Relaxed structures: amorphous SiO2/HfO2 with an oxide layer of 75% Pm and 25% Sr

Each slab has the added oxide between SiO2 below and HfO2 above. Learned potentials melted, quenched and relaxed it. DFT then relaxed only its middle, for up to 12 steps.

A slab (Hf24O107Pm6Si24Sr2), relaxed in r2SCAN:
163
Lattice="10.5 0 0 0 10.5 0 0 0 29" pbc="T T F"
O 4.413 2.258 5.125
O 3.94 5.146 5.175
O 2.058 3.404 5.314
O 4.41 7.723 5.429
O 5.436 10.142 5.516
O 2.868 0.084 5.585
O 1.858 6.798 5.584
O 9.622 7.086 5.633
Si 3.628 3.621 5.659
O 0.536 1.276 5.822
O 7.02 7.79 5.79
Si 4.308 0.776 5.873
Si 3.434 6.524 5.911
O 0.703 9.109 6.003
Si 5.616 8.594 6.08
Si 0.883 2.815 6.243
O 10.113 3.799 6.154
O 7.891 5.193 6.263
Si 0.564 7.515 6.261
Si 1.424 10.497 6.322
Si 8.194 6.815 6.384
Si 8.693 3.921 6.928
O 8.135 2.381 6.975
O 3.928 3.719 7.247
O 4.317 1.161 7.465
O 3.536 6.479 7.521
O 5.439 8.671 7.697
O 1.507 2.741 7.759
O 1.609 0.13 7.944
O 0.491 7.145 7.857
O 6.822 0.281 7.993
O 8.406 7.182 7.965
Si 4.563 2.6 8.202
Si 7.302 1.797 8.259
O 6.127 2.892 8.3
O 8.848 4.271 8.488
Si 1.221 1.483 8.746
Si 6.03 9.64 8.847
Si 9.74 7.282 8.903
O 10.191 1.609 9.085
Si 3.72 6.827 9.058
O 4.943 5.956 9.572
O 4.731 10.417 9.642
O 4.004 2.543 9.681
O 10.042 8.618 9.707
O 7.839 1.746 9.8
O 2.813 7.732 9.913
Si 8.741 4.713 10.028
O 9.589 6.085 10.044
O 6.85 8.942 10.014
O 2.11 1.034 10.109
Si 3.793 1.065 10.341
Si 9.323 1.891 10.418
O 7.18 4.754 10.45
O 9.46 3.489 10.887
Si 5.862 5.591 10.903
Pm 1.092 9.175 11.185
O 6.399 6.921 11.55
O 9.896 0.99 11.588
Si 6.701 8.504 11.619
O 4.066 1.238 11.887
O 4.877 4.86 11.943
O 8.152 8.603 12.312
O 5.458 9.209 12.312
O 0.186 8.114 12.802
O 2.74 9.813 13.13
Si 3.342 0.832 13.322
Pm 0.072 2.401 13.287
Si 9.187 7.837 13.34
O 8.872 6.223 13.448
Si 4.96 5.143 13.591
O 2.247 1.942 13.695
O 6.596 4.901 13.791
O 4.327 6.6 13.955
Hf 4.521 8.66 14.106
O 8.744 3.604 14.225
Pm 6.343 2.327 14.285
O 4.574 0.767 14.385
O 4.392 3.881 14.382
Si 8.118 5.123 14.399
O 10.206 0.913 14.669
O 6.276 8.496 14.787
O 9.069 8.523 14.791
O 7.419 0.726 15.741
Pm 0.819 9.355 15.678
O 7.988 5.579 15.928
O 3.489 8.943 15.867
O 0.781 7.187 16.069
Hf 7.604 9.157 16.06
Sr 3.064 2.671 16.157
O 6.382 2.955 16.315
Pm 9.64 1.799 16.659
Sr 3.166 6.373 16.702
O 1.343 1.055 16.927
O 1.197 4.196 17.032
O 9.411 9.88 17.059
O 5.696 6.492 17.213
O 5.948 9.752 17.314
Pm 9.872 6.221 17.416
Hf 6.447 1.298 17.529
Hf 6.558 4.71 17.482
O 8.547 3.857 17.722
O 4.555 4.129 17.651
O 7.871 7.908 17.747
Hf 3.916 9.714 17.779
O 4.479 1.297 17.901
O 1.783 9.263 17.923
O 8.196 1.088 18.546
O 1.601 6.317 18.58
O 4.104 8.005 18.756
Hf 1.447 0.85 18.921
Hf 6.067 7.456 18.936
O 0.004 2.403 18.969
O 2.585 2.538 19.016
Hf 1.402 4.226 18.981
Hf 8.744 9.407 18.976
O 6.499 2.904 19.071
O 10.08 7.851 19.201
Hf 4.452 3.181 19.368
O 6.72 5.55 19.449
Hf 8.681 3.064 19.501
Hf 1.492 8.018 19.479
O 10.072 4.815 19.697
O 6.856 9.237 19.743
O 10.404 10.337 19.746
O 3.097 10.368 19.674
O 3.283 4.801 19.789
O 1.498 1.395 21.294
O 4.999 1.393 21.292
O 8.499 1.393 21.292
O 1.498 6.646 21.302
O 4.997 6.644 21.297
O 8.503 6.642 21.3
O 1.5 4.12 21.494
O 4.999 4.119 21.493
O 8.502 4.117 21.492
O 1.5 9.368 21.491
O 5.001 9.367 21.489
O 8.504 9.366 21.492
Hf 3.25 5.234 21.785
Hf 6.751 5.231 21.783
Hf 10.251 5.234 21.786
Hf 3.251 10.482 21.777
Hf 6.753 10.48 21.776
Hf 10.252 10.482 21.779
Hf 1.499 2.646 22.88
Hf 5 2.643 22.878
Hf 8.501 2.643 22.878
Hf 1.5 7.898 22.884
Hf 5.001 7.896 22.881
Hf 8.502 7.896 22.883
O 3.252 1.351 23.248
O 6.75 1.351 23.246
O 10.247 1.35 23.251
O 3.249 3.792 23.308
O 6.75 3.792 23.306
O 10.25 3.791 23.308
O 3.256 6.602 23.257
O 6.748 6.603 23.252
O 10.248 6.601 23.26
O 3.25 9.044 23.304
O 6.752 9.044 23.303
O 10.253 9.043 23.308

A slab (Hf24O107Pm6Si24Sr2), relaxed in r2SCAN:
163
Lattice="10.5 0 0 0 10.5 0 0 0 30" pbc="T T F"
O 0.461 9.756 5.481
O 0.655 1.933 5.586
O 9.621 7.134 5.676
O 3.019 0.403 5.913
O 9.746 4.379 5.98
Si 1.363 0.512 6.09
Si 9.87 8.713 6.174
O 8.379 9.39 6.164
Si 10.28 2.947 6.571
Si 9.252 5.818 6.623
O 5.738 10.232 6.593
O 7.651 5.815 7.029
O 3.642 8.702 7.031
Si 4.124 10.233 6.971
O 8.962 2.128 7.109
O 4.944 6.432 7.107
Si 7.14 9.61 7.221
O 2.16 6.698 7.57
O 0.056 8.493 7.627
O 1.25 0.537 7.706
Si 3.674 7.267 7.742
Si 6.43 6.566 7.821
O 0.745 3.134 7.886
O 6.796 8.162 7.884
O 10.139 5.967 7.98
Si 0.728 7.141 8.222
O 7.773 0.113 8.334
O 4.055 0.388 8.464
Si 8.644 1.46 8.56
Si 0.999 1.764 8.743
O 6.143 5.999 9.343
O 3.961 7.389 9.337
O 10.062 1.3 9.371
O 7.704 2.353 9.5
O 2.064 2.395 9.796
O 4.603 2.427 9.785
O 0.701 7.418 9.849
Si 4.557 0.827 9.919
O 3.666 4.813 9.907
Si 4.663 6.101 10.1
Si 3.352 3.268 10.36
O 6.059 0.509 10.598
O 3.416 0.19 10.845
Si 7.112 1.869 10.931
O 8.756 8.298 10.918
Si 10.031 7.364 10.986
O 9.743 5.807 11.403
O 6.45 3.024 11.695
O 4.874 6.458 11.652
O 8.284 0.989 11.767
O 3.301 3.186 11.952
Pm 7.128 9.342 12.098
O 4.256 8.898 12.415
Si 3.24 10.171 12.365
O 0.182 7.607 12.617
O 1.717 9.727 12.628
Si 10.093 5.874 13.016
Si 4.486 7.356 12.999
O 0.109 2.139 13.1
Si 9.226 1.248 13.19
O 3.687 0.89 13.313
O 0.706 4.747 13.321
O 9.696 10.115 13.338
Si 3.677 2.538 13.398
Sr 7.063 4.265 13.482
Si 0.511 9.088 13.499
O 6.016 7.587 13.62
O 8.892 5.953 14.003
O 3.411 6.76 13.959
O 4.954 3.05 14.149
Si 0.791 3.284 14.085
O 8.246 1.998 14.16
O 6.545 10.086 14.153
O 2.377 2.946 14.308
O 0.842 8.645 14.967
Si 6.124 8.736 14.973
O 0.334 3.337 15.601
Pm 6.236 1.668 15.728
O 4.708 8.702 15.684
O 6.935 3.876 15.82
O 7.309 8.09 15.793
Pm 2.76 7.461 16.203
Pm 6.296 6.009 16.392
Sr 9.546 7.844 16.54
Pm 2.865 3.563 16.812
Pm 8.982 3.541 16.866
O 4.101 5.675 16.909
O 8.018 1.39 16.979
O 4.292 1.797 17
O 1.026 6.219 16.997
O 8.284 5.838 17.177
O 2.218 2.345 18.616
O 6.145 10.144 18.569
O 9.778 10.072 18.632
O 6.182 4.864 18.725
O 6.171 7.301 18.689
O 2.804 7.455 18.68
O 2.638 10.253 18.692
O 9.744 2.149 18.768
O 2.665 4.837 18.805
O 9.74 4.759 18.821
Hf 4.505 0.836 18.887
Hf 7.927 0.83 18.936
O 6.228 2.125 18.851
O 9.681 7.332 18.886
Hf 0.92 6.034 19.034
Hf 4.412 6.007 19.118
Hf 0.895 0.774 19.155
Hf 7.969 6.006 19.19
Hf 6.173 8.708 20.195
Hf 2.617 3.437 20.338
Hf 6.178 3.453 20.31
Hf 2.717 8.75 20.269
Hf 9.685 8.74 20.315
Hf 9.708 3.409 20.372
O 4.459 9.815 20.421
O 7.92 9.795 20.379
O 4.418 4.548 20.546
O 4.299 2.01 20.599
O 7.934 4.531 20.575
O 0.935 4.573 20.606
O 0.942 9.841 20.59
O 7.989 2.006 20.726
O 1.014 7.314 20.696
O 4.432 7.293 20.73
O 0.921 2.005 20.797
O 7.904 7.32 20.766
O 2.679 3.173 22.42
O 6.18 3.174 22.42
O 9.682 3.172 22.423
O 2.682 8.423 22.418
O 6.184 8.425 22.417
O 9.684 8.425 22.416
O 2.681 0.646 22.613
O 6.183 0.648 22.614
O 9.681 0.645 22.616
O 2.682 5.897 22.616
O 6.179 5.896 22.615
O 9.678 5.896 22.617
Hf 0.931 1.76 22.904
Hf 4.432 1.761 22.902
Hf 7.933 1.761 22.905
Hf 0.93 7.01 22.9
Hf 4.431 7.012 22.901
Hf 7.929 7.01 22.903
Hf 2.68 4.424 24.005
Hf 6.178 4.424 24.005
Hf 9.68 4.424 24.006
Hf 2.681 9.674 24.002
Hf 6.182 9.675 24.002
Hf 9.681 9.672 24.004
O 0.932 0.319 24.43
O 4.43 0.32 24.427
O 7.93 0.321 24.432
O 0.931 3.128 24.377
O 4.43 3.128 24.375
O 7.932 3.129 24.377
O 0.93 5.57 24.428
O 4.43 5.57 24.429
O 7.927 5.57 24.431
O 0.93 8.378 24.371
O 4.433 8.38 24.372
O 7.931 8.379 24.373

A slab (Hf24O107Pm6Si24Sr2), relaxed in r2SCAN:
163
Lattice="10.5 0 0 0 10.5 0 0 0 29" pbc="T T F"
O 3.448 8.718 5.024
O 0.634 7.739 5.179
O 6.03 9.548 5.154
O 8.596 8.468 5.512
O 4.009 0.845 5.62
Si 2.166 7.961 5.75
Si 4.506 9.771 5.735
O 7.993 0.663 5.785
O 9.42 3.087 5.904
Si 7.485 9.611 5.927
O 9.349 5.873 5.995
O 2.666 6.396 5.976
O 3.148 3.468 6.088
Si 9.773 7.464 6.068
O 10.472 0.589 6.17
Si 9.185 1.55 6.463
Si 3.411 1.947 6.683
Si 9.834 4.478 6.709
Si 2.521 4.906 6.684
O 0.948 4.583 6.858
O 1.863 9.152 6.864
Si 1.078 0.036 7.226
O 2.069 1.305 7.341
O 4.611 9.432 7.333
O 7.209 9.273 7.489
O 10.144 7.732 7.645
O 4.399 2.02 7.98
O 3.348 5.159 8.041
O 8.902 1.745 8.064
O 9.188 4.302 8.198
Si 5.838 8.989 8.287
O 0.243 10.16 8.565
O 5.655 7.423 8.676
Si 10.48 8.605 8.982
Si 9.309 2.937 9.095
Si 4.885 1.219 9.375
O 5.63 10.236 9.359
Si 3.605 5.018 9.602
O 7.754 6.141 9.59
O 1.361 8.083 9.679
O 0.212 2.706 9.891
O 5.189 5.272 9.891
Si 6.221 6.549 9.913
O 5.892 2.303 10.007
O 9.298 8.214 10.067
O 0.025 5.918 10.166
O 8.276 2.984 10.279
O 3.335 3.64 10.332
O 3.701 1.118 10.504
O 2.756 6.074 10.541
Si 9.052 6.592 10.472
Si 1.304 6.809 10.681
Si 6.995 2.586 11.138
Si 3.342 2.42 11.437
O 5.997 7.203 11.356
Si 0.29 2.496 11.531
O 10.253 0.982 11.927
O 7.232 1.213 11.998
O 1.841 2.349 11.96
O 8.689 6.379 12.005
O 6.788 3.859 12.091
O 1.02 7.224 12.21
O 10.043 3.564 12.436
Pm 4.92 5.164 12.421
O 4.304 2.819 12.669
Pm 7.421 7.97 13.085
Si 10.331 0.404 13.421
O 0.651 9.502 13.478
Si 7.321 0.952 13.598
Si 0.481 7.861 13.618
Pm 8.435 4.489 13.68
O 6.572 5.9 13.749
O 8.775 0.178 13.906
O 6.285 10.28 14.055
O 9.47 7.632 14.15
O 7.125 2.324 14.406
O 4.071 5.799 14.363
O 0.547 1.291 14.569
O 1.459 7.383 14.773
O 2.535 3.118 15.064
Pm 4.803 2.572 15.231
O 6.922 7.89 15.286
Si 1.165 2.46 15.599
O 0.02 3.672 15.628
Hf 5.7 6.205 15.606
Pm 2.206 5.446 15.761
Sr 2.173 9.437 15.912
O 7.927 5.438 15.964
Hf 5.918 9.503 15.984
O 4.362 0.502 16.128
O 4.496 7.982 16.097
O 4.52 4.578 16.469
Pm 9.016 7.716 16.658
Sr 9.27 0.934 16.935
O 1.421 1.589 16.952
O 7.621 9.705 16.995
O 7.694 2.829 17.143
Hf 9.135 4.318 17.247
O 0.118 9.345 17.351
O 10.337 5.994 17.528
O 2.303 7.213 17.454
O 5.293 2.448 17.701
O 5.794 6.437 17.698
O 2.061 4.307 17.859
O 5.379 9.5 17.995
O 9.97 2.79 18.17
Hf 4.163 7.68 18.202
Hf 4.221 0.792 18.272
Hf 4.068 4.106 18.392
O 2.902 9.635 18.465
O 8.043 7.819 18.91
Hf 7.021 2.639 18.993
O 8.062 4.598 19.004
O 8.006 0.845 19.131
O 3.182 2.314 19.059
Hf 1.151 2.667 19.109
Hf 1.385 6.036 19.052
Hf 1.028 9.527 19.116
O 3.493 5.953 19.181
Hf 7.022 9.631 19.227
Hf 6.932 6.207 19.365
O 0.473 0.811 19.73
O 5.626 4.293 19.708
O 5.557 0.807 19.753
O 0.489 7.754 19.767
O 5.533 7.829 19.834
O 0.492 4.42 19.859
O 1.597 2.603 21.418
O 6.846 2.593 21.419
O 1.599 6.092 21.413
O 6.848 6.096 21.416
O 1.599 9.595 21.417
O 6.849 9.589 21.418
O 4.321 2.593 21.612
O 9.569 2.598 21.609
O 4.323 6.093 21.609
O 9.572 6.096 21.606
O 4.323 9.592 21.609
O 9.574 9.598 21.612
Hf 0.187 0.849 21.902
Hf 5.438 0.842 21.903
Hf 0.19 4.347 21.899
Hf 5.438 4.344 21.902
Hf 0.19 7.844 21.897
Hf 5.441 7.842 21.902
Hf 2.853 2.595 23
Hf 8.103 2.595 23.002
Hf 2.854 6.092 22.998
Hf 8.106 6.093 22.999
Hf 2.854 9.591 23
Hf 8.104 9.593 23.001
O 4 0.841 23.425
O 6.81 0.844 23.372
O 9.251 0.846 23.427
O 1.56 0.85 23.371
O 4.003 4.343 23.426
O 6.813 4.347 23.372
O 9.254 4.345 23.425
O 1.562 4.35 23.375
O 1.562 7.844 23.369
O 4.003 7.842 23.426
O 6.813 7.845 23.376
O 9.254 7.843 23.422

A slab (Hf24O107Pm6Si24Sr2), relaxed in r2SCAN:
163
Lattice="10.5 0 0 0 10.5 0 0 0 29" pbc="T T F"
O 0.962 0.732 5.133
O 6.463 9.793 5.08
O 8.982 10.395 5.141
O 8.366 7.775 5.318
O 3.79 0.089 5.361
O 9.45 2.54 5.381
O 7.145 3.904 5.46
Si 9.97 1.032 5.741
O 9.337 5.275 5.691
Si 7.912 9.303 5.659
O 4.889 5.607 5.764
O 4.597 8.189 5.808
Si 5.062 9.721 5.918
Si 2.286 0.317 5.997
O 4.737 3.018 6.004
Si 8.681 3.822 6.028
Si 5.747 4.28 6.195
Si 9.066 6.73 6.372
Si 4.341 6.861 6.669
O 0.046 7.358 6.702
O 1.889 9.407 6.709
O 2.49 1.681 6.871
O 2.732 6.909 7.014
Si 3.699 2.698 7.193
Si 1.471 7.931 7.266
O 7.829 9.237 7.292
O 9.979 0.842 7.357
O 5.452 10.163 7.457
O 8.748 3.639 7.648
O 8.011 6.479 7.632
O 3.157 4.156 7.734
O 6.177 4.528 7.746
O 5.326 6.929 7.978
Si 6.807 9.943 8.347
O 4.516 2.015 8.412
O 0.675 4.201 8.372
Si 6.609 5.971 8.353
O 1.248 8.13 8.824
O 7.858 0.613 8.874
Si 9.484 0.675 8.907
Si 9.727 3.677 8.913
Si 2.16 4.296 8.98
O 9.919 2.148 9.594
O 2.336 5.66 9.785
O 9.32 7.366 9.818
O 6.111 9.619 9.836
O 10.148 9.914 9.754
Si 3.892 1.986 9.887
O 2.456 2.883 9.861
O 7.002 6.031 9.901
Si 0.121 8.298 9.953
O 9.209 4.655 10.057
O 3.763 0.396 10.252
Si 8.517 6.098 10.573
O 4.849 2.687 10.961
Si 4.976 10.019 10.97
O 1.013 7.677 11.229
Si 1.891 6.216 11.281
O 4.433 8.69 11.654
Pm 0.923 2.708 11.933
O 1.05 5.007 11.917
O 3.285 6.447 12.037
O 8.583 6.231 12.108
O 5.356 0.524 12.273
Si 4.595 2.044 12.46
O 2.96 2.007 12.596
O 10.289 0.813 12.778
Si 4.09 7.606 12.838
O 5.244 2.873 13.639
O 5.405 7.128 13.605
Sr 10.03 5.671 13.832
O 10.266 3.099 13.902
O 3.044 8.216 13.904
Pm 1.249 9.766 13.938
Si 9.718 1.571 14.138
O 8.13 1.597 14.505
O 0.523 7.747 14.718
Pm 6.44 0.028 15.047
O 2.979 0.791 14.963
O 2.299 5.299 14.998
O 7.884 5.529 14.951
Pm 3.562 3.39 15.175
Hf 6.527 6.84 15.248
O 10.491 0.749 15.325
O 7.459 8.583 15.334
Pm 7.104 3.518 15.547
Hf 2.211 7.095 15.664
O 5.242 5.06 15.811
O 4.591 9.262 15.907
O 5.428 1.859 16
Si 3.262 10.209 16.094
O 1.943 9.275 16.2
Sr 9.953 8.667 16.878
O 1.012 6.72 17.323
O 8.821 3.669 17.422
O 6.136 7.035 17.363
O 8.663 0.127 17.482
Pm 10.169 1.802 17.492
O 1.028 3.715 17.505
O 8.827 6.649 17.549
O 3.565 7.061 17.47
O 3.495 0.297 17.612
O 3.702 3.479 17.573
O 6.231 3.536 17.743
O 6.057 10.449 17.725
Hf 5.043 5.25 17.923
Hf 5.091 1.781 18.034
Hf 10.248 5.227 18.012
Hf 5.042 8.689 17.964
O 1.29 1.622 19.053
Hf 2.32 3.514 19.106
Hf 2.243 7.052 19.105
O 1.259 8.842 19.074
Hf 7.683 3.487 19.215
Hf 7.723 7.035 19.168
Hf 7.666 10.446 19.153
O 6.501 5.358 19.343
Hf 2.329 10.468 19.309
O 6.535 1.75 19.446
O 6.468 8.642 19.352
O 1.191 5.317 19.48
O 3.725 5.274 19.515
O 9.031 1.859 19.591
O 3.78 8.769 19.57
O 8.944 8.751 19.614
O 3.761 1.819 19.657
O 9.046 5.186 19.663
O 2.629 0.025 21.291
O 7.882 0.031 21.277
O 2.63 3.515 21.298
O 7.882 3.527 21.277
O 2.632 7.013 21.29
O 7.884 7.025 21.274
O 5.152 0.027 21.474
O 10.407 0.027 21.486
O 5.154 3.525 21.48
O 10.408 3.525 21.489
O 5.156 7.023 21.471
O 10.41 7.027 21.481
Hf 4.035 1.775 21.776
Hf 9.291 1.777 21.769
Hf 4.037 5.273 21.776
Hf 9.293 5.277 21.765
Hf 4.039 8.773 21.768
Hf 9.294 8.777 21.766
Hf 1.375 0.023 22.877
Hf 6.623 0.028 22.859
Hf 1.373 3.522 22.882
Hf 6.626 3.527 22.862
Hf 1.374 7.022 22.875
Hf 6.625 7.026 22.857
O 7.913 1.781 23.234
O 2.665 5.271 23.25
O 7.914 5.281 23.229
O 2.666 8.768 23.238
O 7.913 8.777 23.227
O 0.222 1.774 23.306
O 2.666 1.767 23.255
O 5.474 1.777 23.296
O 0.222 5.277 23.302
O 5.475 5.28 23.296
O 0.223 8.775 23.303
O 5.474 8.777 23.289

A slab (Hf24O107Pm6Si24Sr2), relaxed in r2SCAN:
163
Lattice="10.5 0 0 0 10.5 0 0 0 29" pbc="T T F"
O 3.967 4.629 5.019
O 3.258 1.998 5.254
O 1.226 3.705 5.31
O 4.621 7.228 5.352
Si 2.859 3.557 5.614
O 6.643 5.344 5.682
Si 5.016 5.669 5.766
O 6.356 9.007 6.016
O 9.648 1.973 6.083
O 9.304 4.615 6.062
O 8.404 7.239 6.12
O 3.869 9.921 6.071
O 8.76 9.915 6.244
Si 10.417 3.417 6.293
Si 4.815 8.59 6.286
Si 8.084 5.656 6.447
Si 3.644 0.997 6.501
Si 7.81 8.662 6.648
Si 8.967 0.831 7.031
O 5.014 1.647 7.09
O 2.965 3.715 7.225
O 4.716 5.544 7.344
O 2.458 1.23 7.643
O 7.546 1.38 7.59
O 0.539 3.223 7.812
O 4.599 8.04 7.815
O 2.336 6.853 7.999
O 8.011 5.58 8.075
Si 6.07 1.26 8.237
Si 2.073 2.758 8.178
Si 3.93 6.607 8.242
O 9.85 0.458 8.326
O 7.625 8.585 8.282
O 5.637 10.237 8.605
O 10.43 6.488 8.799
O 0.984 8.976 8.891
Si 1.242 7.343 9.157
Si 9.099 5.704 9.312
Si 6.513 9.097 9.332
Si 0.142 10.188 9.491
O 6.01 2.187 9.601
O 2.396 2.84 9.749
O 4.049 5.885 9.715
O 9.505 4.27 9.908
O 5.689 8.002 10.12
O 0.842 0.931 10.321
O 8.428 6.577 10.472
O 1.812 7.246 10.621
O 7.232 9.846 10.617
O 9.742 9.536 10.678
Si 2.241 1.614 10.869
O 3.381 0.571 11.067
Si 5.876 2.723 11.105
Sr 3.567 8.702 11.14
Si 4.122 5.366 11.218
O 4.574 3.744 11.315
Pm 10.021 3.015 11.528
Si 8.546 10.272 11.459
O 7.091 3.68 11.622
O 8.667 1.314 11.671
Pm 7.135 7.46 11.807
O 5.058 6.296 12.11
O 1.822 2.424 12.249
O 2.75 5.169 12.158
O 5.563 1.606 12.259
O 8.318 9.425 12.875
Si 7.377 4.258 13.141
O 5.042 9.351 13.094
Si 5.344 0.411 13.388
O 7.504 5.829 13.373
Pm 3.656 3.119 13.534
O 8.827 3.605 13.522
Si 2.33 6.035 13.496
O 2.631 7.615 13.536
O 6.065 3.824 14.098
O 4.048 0.961 14.235
O 0.918 5.565 14.153
O 6.689 0.453 14.307
Sr 5.458 6.964 14.443
Si 7.874 9.848 14.421
O 3.307 5.314 14.695
Pm 3.002 9.44 14.909
O 9.084 0.091 15.156
O 7.465 8.481 15.158
Pm 9.731 4.042 15.574
O 1.07 9.98 15.714
Hf 6.151 4.041 16.137
O 4.118 7.922 16.083
Hf 1.671 5.777 16.209
Si 10.237 0.124 16.291
O 7.826 3.079 16.42
O 6.589 5.956 16.416
O 1.319 3.927 16.534
O 10.224 6.239 16.503
O 10.42 1.718 16.636
O 4.622 2.879 16.574
Pm 8.184 7.481 17.088
O 9.665 9.707 17.594
O 2.869 6.111 17.794
Hf 4.27 7.752 18.021
O 2.872 9.107 18.043
O 6.151 8.697 18.087
O 9.686 4.047 18.168
Hf 0.831 2.66 18.293
O 6.257 4.005 18.309
Hf 8.022 2.725 18.439
O 6.596 1.308 18.613
Hf 4.671 2.56 18.554
O 2.779 3.369 18.579
O 1.33 0.839 19.011
O 9.455 1.582 19.13
O 8.047 6.23 19.293
O 4.301 0.793 19.385
O 4.655 6.222 19.484
Hf 6.141 10.028 19.54
Hf 9.895 10.207 19.548
Hf 2.775 5.123 19.628
O 1.018 6.098 19.674
Hf 2.696 10.063 19.709
Hf 9.82 5.198 19.868
Hf 6.344 5.276 19.933
O 4.491 8.864 20.131
O 8.05 9.44 20.059
O 0.835 3.638 20.15
O 4.627 3.794 20.207
O 7.976 3.788 20.204
O 0.944 9.052 20.184
O 2.759 1.91 21.758
O 6.255 1.912 21.756
O 9.754 1.91 21.753
O 2.758 7.16 21.757
O 6.252 7.161 21.758
O 9.757 7.159 21.754
O 2.76 4.437 21.949
O 9.758 4.435 21.949
O 2.759 9.687 21.95
O 6.255 9.689 21.948
O 9.756 9.687 21.949
O 6.253 4.438 21.951
Hf 1.009 3.321 22.237
Hf 4.506 3.32 22.241
Hf 8.005 3.322 22.238
Hf 1.007 8.573 22.235
Hf 4.507 8.57 22.239
Hf 8.006 8.573 22.238
Hf 2.759 0.656 23.341
Hf 6.257 0.658 23.34
Hf 9.758 0.66 23.338
Hf 2.758 5.907 23.34
Hf 6.255 5.906 23.342
Hf 9.758 5.907 23.337
O 1.003 1.953 23.711
O 4.51 1.951 23.716
O 8.009 1.952 23.713
O 1.004 7.201 23.707
O 4.506 7.2 23.715
O 8.008 7.198 23.708
O 1.01 4.759 23.764
O 4.505 4.757 23.772
O 8.006 4.757 23.764
O 1.009 10.011 23.762
O 4.508 10.008 23.767
O 8.006 10.009 23.764

A slab (Hf24O107Pm6Si24Sr2), relaxed in r2SCAN:
163
Lattice="10.5 0 0 0 10.5 0 0 0 30" pbc="T T F"
O 2.502 4.258 5.401
O 5.231 5.897 5.623
O 10.445 3.09 5.819
Si 3.899 4.96 6.05
O 7.493 2.953 6.245
O 7.966 6.501 6.279
Si 1.437 3.488 6.414
O 4.702 3.563 6.378
Si 9.06 3.06 6.76
Si 6.396 6.218 6.767
O 0.376 6.528 6.792
O 3.147 6.063 7.023
O 2.119 2.193 7.078
Si 6.14 3.351 7.127
Si 9.309 6.097 7.162
O 9.16 4.525 7.404
O 5.918 7.503 7.622
O 6.425 4.864 7.704
Si 1.668 5.991 7.713
O 9.197 1.808 7.793
O 1.319 4.409 7.774
O 5.834 2.175 8.197
O 3.481 0.656 8.443
O 5.696 10.062 8.361
Si 2.323 1.757 8.63
O 9.209 6.753 8.611
Si 6.169 8.598 8.782
Si 5.029 0.92 8.861
O 7.749 8.847 8.973
O 0.892 1.212 9.152
O 1.892 6.64 9.193
Si 9.854 1.72 9.275
O 2.952 2.853 9.657
Si 8.924 7.916 9.65
O 9.734 3.139 10.03
O 5.333 8.221 10.112
O 10.449 8.392 10.051
O 9.187 0.496 10.156
Si 1.332 7.53 10.44
O 4.953 1.325 10.498
O 2.637 8.459 10.7
Si 3.949 2.622 10.91
O 8.294 7.102 10.929
O 4.861 3.961 11.076
Si 4.147 8.085 11.222
Pm 9.902 4.904 11.518
Si 9.211 0.141 11.724
O 1.057 6.515 11.654
O 4.153 6.495 11.677
O 8.173 9.403 11.994
Si 4.799 5.105 12.231
O 3.095 2.304 12.258
O 8.616 1.429 12.53
Si 8.209 7.783 12.455
O 4.322 8.976 12.514
O 0.067 10.14 12.457
O 0.013 3.364 12.892
O 6.244 5.317 12.946
Pm 5.728 0.186 12.951
O 6.729 7.814 13.122
O 9.193 6.804 13.249
O 3.64 4.606 13.293
O 5.2 2.416 13.603
Si 9.491 2.357 13.592
Si 3.679 2.982 13.675
Pm 2.658 7.04 13.981
Si 6.314 6.534 14.095
Si 0.111 10.101 14.115
O 8.462 3.283 14.406
O 1.647 9.656 14.447
O 10.339 1.213 14.472
O 4.139 0.187 14.718
O 4.82 6.649 14.658
O 6.735 0.722 14.799
O 9.517 9.163 14.812
O 3.238 2.732 15.196
O 1.274 6.139 15.328
O 7.244 6.668 15.395
Si 2.959 9.878 15.469
Hf 5.273 1.806 15.729
Pm 9.679 6.755 15.754
O 3.379 8.364 15.801
Si 8.09 3.397 16.025
O 6.46 3.407 16.133
Pm 8.006 10.443 16.518
O 8.743 2.079 16.65
O 8.94 4.688 16.577
Sr 0.736 1.916 16.714
O 2.497 0.135 16.814
Pm 5.423 7.638 16.811
O 5.684 0.528 17.195
O 10.036 10.392 17.297
Sr 2.289 5.268 17.705
O 0.058 6.408 18.121
O 4.54 6.207 18.182
O 7.063 8.701 18.239
O 4.441 3.53 18.488
O 0.454 3.666 18.459
O 7.508 6.145 18.456
O 4.251 8.8 18.571
O 7.605 3.574 18.737
Hf 9.251 4.937 18.749
Hf 2.525 9.958 18.791
O 7.852 0.537 18.936
O 0.81 8.856 18.866
Hf 5.943 4.855 18.955
Hf 5.842 10.302 19.112
O 1.173 0.984 19.192
Hf 9.839 10.331 19.233
O 3.898 0.767 19.358
O 2.345 6.438 19.939
Hf 7.541 7.538 20.04
Hf 0.532 7.339 20.087
Hf 7.767 2.226 20.217
Hf 4.276 2.516 20.189
Hf 0.637 2.661 20.202
Hf 4.083 7.46 20.172
O 9.265 6.341 20.317
O 5.848 6.376 20.396
O 6 1.289 20.467
O 9.298 8.853 20.539
O 9.577 1.322 20.557
O 2.465 3.414 20.642
O 9.426 3.79 20.603
O 5.955 8.921 20.648
O 5.911 3.762 20.68
O 2.639 8.98 20.659
O 0.685 2.507 22.3
O 4.182 2.507 22.3
O 7.684 2.51 22.299
O 0.686 7.758 22.302
O 4.183 7.758 22.303
O 7.687 7.759 22.302
O 0.69 5.035 22.497
O 4.189 5.034 22.496
O 7.689 5.036 22.494
O 0.688 10.283 22.496
O 4.188 10.283 22.496
O 7.689 10.284 22.494
Hf 2.438 3.919 22.786
Hf 5.939 3.92 22.784
Hf 9.439 3.921 22.784
Hf 2.438 9.17 22.788
Hf 5.938 9.171 22.785
Hf 9.438 9.171 22.786
Hf 0.689 1.256 23.884
Hf 4.189 1.256 23.885
Hf 7.689 1.257 23.883
Hf 0.691 6.506 23.887
Hf 4.19 6.504 23.887
Hf 7.69 6.505 23.886
O 2.439 0.108 24.31
O 5.94 0.109 24.309
O 9.438 0.109 24.31
O 2.435 2.549 24.259
O 5.936 2.55 24.255
O 9.436 2.55 24.256
O 2.441 5.357 24.311
O 5.941 5.359 24.31
O 9.44 5.359 24.31
O 2.436 7.799 24.262
O 5.936 7.8 24.258
O 9.438 7.8 24.26
